Relaxed structures: BaHSeBr

In BaHSeBr, every Ba atom was replaced by Ca, Sr or Pb. Each began in the structure of BaHSeBr, and the atoms and the lattice relaxed within its symmetry.

BaHSeBr (P63mc), relaxed in PBEsol (GPAW):
{"group": "P6_3mc", "cell": {"a": 5.383, "c": 9.36}, "sites": [["Ba", "2b", "1/3", "2/3", 0.036], ["Br", "2b", "1/3", "2/3", 0.6882], ["H", "2a", 0, 0, 0.2802], ["Se", "2a", 0, 0, 0.4382]]}

BaHSeBr (P63mc), relaxed in N12 (VASP):
{"group": "P6_3mc", "cell": {"a": 5.391, "c": 9.802}, "sites": [["Ba", "2b", "1/3", "2/3", 0.0252], ["Br", "2b", "1/3", "2/3", 0.6857], ["H", "2a", 0, 0, 0.2919], ["Se", "2a", 0, 0, 0.4398]]}

BaHSeBr (P63mc), relaxed in revTPSS (VASP):
{"group": "P6_3mc", "cell": {"a": 5.447, "c": 9.625}, "sites": [["Ba", "2b", "1/3", "2/3", 0.0321], ["Br", "2b", "1/3", "2/3", 0.6872], ["H", "2a", 0, 0, 0.285], ["Se", "2a", 0, 0, 0.4383]]}

BaHSeBr (P63mc), relaxed in r2SCANh (VASP):
{"group": "P6_3mc", "cell": {"a": 5.427, "c": 9.629}, "sites": [["Ba", "2b", "1/3", "2/3", 0.0328], ["Br", "2b", "1/3", "2/3", 0.6873], ["H", "2a", 0, 0, 0.2855], ["Se", "2a", 0, 0, 0.4369]]}

BaHSeBr (started in P63mc), relaxed in HSE06 (VASP):
{"group": "Cmc2_1", "cell": {"a": 5.425, "b": 9.404, "c": 9.877}, "sites": [["Ba", "4a", 0, 0.3334, 0.4744], ["Br", "4a", 0, 0.3334, 0.8137], ["H", "4a", 0, 0.0005, 0.2085], ["Se", "4a", 0, 0.0001, 0.5607]]}

BaHSeBr (P63mc), relaxed in AM05 (SIESTA):
{"group": "P6_3mc", "cell": {"a": 5.407, "c": 9.701}, "sites": [["Ba", "2b", "1/3", "2/3", 0.0288], ["Br", "2b", "1/3", "2/3", 0.6871], ["H", "2a", 0, 0, 0.2866], ["Se", "2a", 0, 0, 0.4402]]}

SrHSeBr (P63mc), unstable to distortion according to a learned potential, relaxed in PBEsol (GPAW):
{"group": "P6_3mc", "cell": {"a": 5.083, "c": 9.588}, "sites": [["Br", "2b", "1/3", "2/3", 0.6892], ["H", "2a", 0, 0, 0.287], ["Se", "2a", 0, 0, 0.4411], ["Sr", "2b", "1/3", "2/3", 0.0252]]}

SrHSeBr (P63mc), unstable to distortion according to a learned potential, relaxed in N12 (VASP):
{"group": "P6_3mc", "cell": {"a": 5.079, "c": 9.973}, "sites": [["Br", "2b", "1/3", "2/3", 0.6858], ["H", "2a", 0, 0, 0.2957], ["Se", "2a", 0, 0, 0.4409], ["Sr", "2b", "1/3", "2/3", 0.0201]]}

SrHSeBr (P63mc), unstable to distortion according to a learned potential, relaxed in revTPSS (VASP):
{"group": "P6_3mc", "cell": {"a": 5.158, "c": 9.796}, "sites": [["Br", "2b", "1/3", "2/3", 0.6881], ["H", "2a", 0, 0, 0.2904], ["Se", "2a", 0, 0, 0.4407], ["Sr", "2b", "1/3", "2/3", 0.0233]]}

SrHSeBr (P63mc), unstable to distortion according to a learned potential, relaxed in r2SCANh (VASP):
{"group": "P6_3mc", "cell": {"a": 5.106, "c": 9.937}, "sites": [["Br", "2b", "1/3", "2/3", 0.6874], ["H", "2a", 0, 0, 0.2923], ["Se", "2a", 0, 0, 0.4387], ["Sr", "2b", "1/3", "2/3", 0.0243]]}

SrHSeBr (P63mc), unstable to distortion according to a learned potential, relaxed in AM05 (SIESTA):
{"group": "P6_3mc", "cell": {"a": 5.113, "c": 9.873}, "sites": [["Br", "2b", "1/3", "2/3", 0.6876], ["H", "2a", 0, 0, 0.2912], ["Se", "2a", 0, 0, 0.442], ["Sr", "2b", "1/3", "2/3", 0.0218]]}

PbHSeBr (P63mc), unstable to distortion according to a learned potential, relaxed in r2SCAN (VASP) (doubtful):
{"group": "P6_3mc", "cell": {"a": 5.206, "c": 9.701}, "sites": [["Br", "2b", "1/3", "2/3", 0.6986], ["H", "2a", 0, 0, 0.2987], ["Pb", "2b", "1/3", "2/3", 0.9954], ["Se", "2a", 0, 0, 0.4498]]}

PbHSeBr (P63mc), unstable to distortion according to a learned potential, relaxed in PBEsol (GPAW):
{"group": "P6_3mc", "cell": {"a": 5.132, "c": 9.472}, "sites": [["Br", "2b", "1/3", "2/3", 0.6963], ["H", "2a", 0, 0, 0.2946], ["Pb", "2b", "1/3", "2/3", 0.0003], ["Se", "2a", 0, 0, 0.4513]]}

PbHSeBr (P63mc), unstable to distortion according to a learned potential, relaxed in N12 (VASP):
{"group": "P6_3mc", "cell": {"a": 5.205, "c": 9.878}, "sites": [["Br", "2b", "1/3", "2/3", 0.6992], ["H", "2a", 0, 0, 0.3052], ["Pb", "2b", "1/3", "2/3", 0.9858], ["Se", "2a", 0, 0, 0.4525]]}

PbHSeBr (P63mc), unstable to distortion according to a learned potential, relaxed in revTPSS (VASP):
{"group": "P6_3mc", "cell": {"a": 5.22, "c": 9.615}, "sites": [["Br", "2b", "1/3", "2/3", 0.6968], ["H", "2a", 0, 0, 0.2966], ["Pb", "2b", "1/3", "2/3", 0.999], ["Se", "2a", 0, 0, 0.4502]]}

PbHSeBr (P63mc), unstable to distortion according to a learned potential, relaxed in r2SCANh (VASP):
{"group": "P6_3mc", "cell": {"a": 5.196, "c": 9.7}, "sites": [["Br", "2b", "1/3", "2/3", 0.6992], ["H", "2a", 0, 0, 0.2989], ["Pb", "2b", "1/3", "2/3", 0.995], ["Se", "2a", 0, 0, 0.4495]]}

SrHSeBr (Cmc21), held on the lattice of BaHSeBr, relaxed in r2SCAN (VASP):
{"group": "Cmc2_1", "cell": {"a": 5.436, "b": 9.407, "c": 9.626}, "sites": [["Br", "4a", 0, 0.3337, 0.3145], ["H", "4a", 0, 0, 0.202], ["Se", "4a", 0, 0.0001, 0.0498], ["Sr", "4a", 0, 0.3337, 0.9911]]}

SrHSeBr (Cmc21), held on the lattice of BaHSeBr, relaxed in PBEsol (GPAW):
{"group": "Cmc2_1", "cell": {"a": 5.386, "b": 9.319, "c": 9.354}, "sites": [["Br", "4a", 0, 0.3337, 0.3157], ["H", "4a", 0, 0, 0.706], ["Se", "4a", 0, 0.0001, 0.0475], ["Sr", "4a", 0, 0.3337, 0.9882]]}

SrHSeBr (Cmc21), held on the lattice of BaHSeBr, relaxed in revTPSS (VASP):
{"group": "Cmc2_1", "cell": {"a": 5.449, "b": 9.429, "c": 9.62}, "sites": [["Br", "4a", 0, 0.3339, 0.3149], ["H", "4a", 0, 0.0003, 0.2025], ["Se", "4a", 0, 0.0004, 0.049], ["Sr", "4a", 0, 0.334, 0.991]]}

SrHSeBr (Cmc21), held on the lattice of BaHSeBr, relaxed in r2SCANh (VASP):
{"group": "Cmc2_1", "cell": {"a": 5.43, "b": 9.396, "c": 9.627}, "sites": [["Br", "4a", 0, 0.3337, 0.3145], ["H", "4a", 0, 0, 0.7018], ["Se", "4a", 0, 0.0002, 0.0501], ["Sr", "4a", 0, 0.3337, 0.991]]}

SrHSeBr (Cmc21), held on the lattice of BaHSeBr, relaxed in HSE06 (VASP):
{"group": "Cmc2_1", "cell": {"a": 5.428, "b": 9.397, "c": 9.878}, "sites": [["Br", "4a", 0, 0.3336, 0.3141], ["H", "4a", 0, 0, 0.6965], ["Se", "4a", 0, 0.0002, 0.0484], ["Sr", "4a", 0, 0.3337, 0.9984]]}
